Relaxed surfaces of SnTiO3 (R-3)

Miller indices refer to the conventional cell with roughly a = 5.1 Å, c = 20.8 Å. A slab's termination, or an adsorbate's site, needn't be the most stable one. Unless it was free, the lattice is the bulk crystal's, which may come from another functional.

A (2-1-16) slab (30 O, 10 Sn and 10 Ti atoms), relaxed in r2SCAN:
50
Lattice="8.791 0 0 2.9303 8.8214 0 0 0 25.5294" pbc="T T F"
Sn 5.861 0.603 7.524
O 7.408 7.773 8.341
O 10.171 7.775 8.339
O 1.467 1.178 8.56
O 4.394 7.52 8.646
O 4.192 1.433 8.776
O 7.528 1.435 8.775
Ti 2.965 8.667 8.862
Ti 5.825 8.662 8.868
Sn 1.472 3.174 9.318
Sn 8.79 7.086 9.779
Ti 4.415 1.587 10.621
Ti 7.306 1.577 10.624
O 3.021 0 10.672
O 5.861 0.248 10.658
O 5.861 2.841 10.692
O 11.632 8.818 10.666
O 2.983 2.852 10.806
O 8.741 2.852 10.802
Sn 5.855 4.816 11.577
Sn 4.397 8.511 12.141
O 4.288 1.565 12.633
O 7.438 1.569 12.629
O 1.466 4.246 12.725
O 1.464 1.655 12.804
Ti 2.945 2.941 12.773
Ti 8.777 2.96 12.756
O 4.284 4.333 12.9
O 7.434 4.337 12.896
Sn 10.255 6.212 13.388
Sn 5.866 1.085 13.952
O 2.981 3.049 14.728
O 8.739 3.049 14.723
O 5.86 3.06 14.837
Ti 4.416 4.324 14.905
Ti 7.307 4.315 14.908
O 5.861 5.653 14.872
O 3.02 5.905 14.863
O 8.7 5.901 14.858
Sn 5.862 7.637 15.75
Sn 1.459 2.727 16.211
Ti 2.895 6.056 16.667
Ti 8.826 6.06 16.661
O 4.193 4.466 16.755
O 7.529 4.468 16.754
O 10.257 7.202 16.883
O 10.254 4.723 16.97
O 4.48 6.948 17.19
O 7.243 6.95 17.189
Sn 5.861 5.298 18.006

A (11-26) slab (30 O, 10 Sn and 10 Ti atoms), relaxed in r2SCAN:
50
Lattice="8.791 0 0 2.9303 8.8214 0 0 0 25.7076" pbc="T T F"
Sn 4.4 3.268 7.571
O 8.785 4.486 7.713
O 3.015 4.836 7.878
O 5.771 4.846 7.891
Ti 10.221 4.547 8.869
Ti 7.36 4.559 8.881
Sn 4.394 6.032 9.273
Sn 8.783 1.339 9.533
O 1.553 2.837 9.467
O 7.231 2.85 9.476
O 4.395 2.919 9.716
O 8.795 5.18 10.092
O 2.724 5.032 10.385
O 6.063 5.04 10.404
Ti 2.948 3.277 10.993
Ti 5.837 3.283 11
Sn 7.324 8.76 11.334
O 2.818 1.337 11.479
O 5.97 1.335 11.481
O 8.79 1.191 11.606
O 4.39 3.53 12.236
Sn 8.782 4.94 12.214
O 1.515 3.425 12.27
O 7.267 3.423 12.278
Ti 7.315 1.548 12.852
Ti 1.476 1.555 12.855
O 4.454 8.5 13.429
O 10.206 8.498 13.437
Sn 2.939 6.983 13.494
O 7.331 8.394 13.471
O 8.792 1.911 14.102
O 2.821 1.767 14.226
O 5.973 1.766 14.229
Sn 4.398 3.164 14.373
Ti 5.884 8.64 14.708
Ti 8.773 8.647 14.714
O 5.658 6.883 15.304
O 8.997 6.891 15.322
O 2.926 6.744 15.615
O 4.396 0.183 15.992
O 1.56 0.252 16.231
O 7.238 0.265 16.241
Sn 8.799 1.763 16.175
Sn 7.327 5.892 16.435
Ti 4.361 7.365 16.826
Ti 10.292 7.376 16.838
O 5.95 7.078 17.817
O 8.707 7.088 17.829
O 2.937 7.437 17.994
Sn 7.322 8.656 18.136
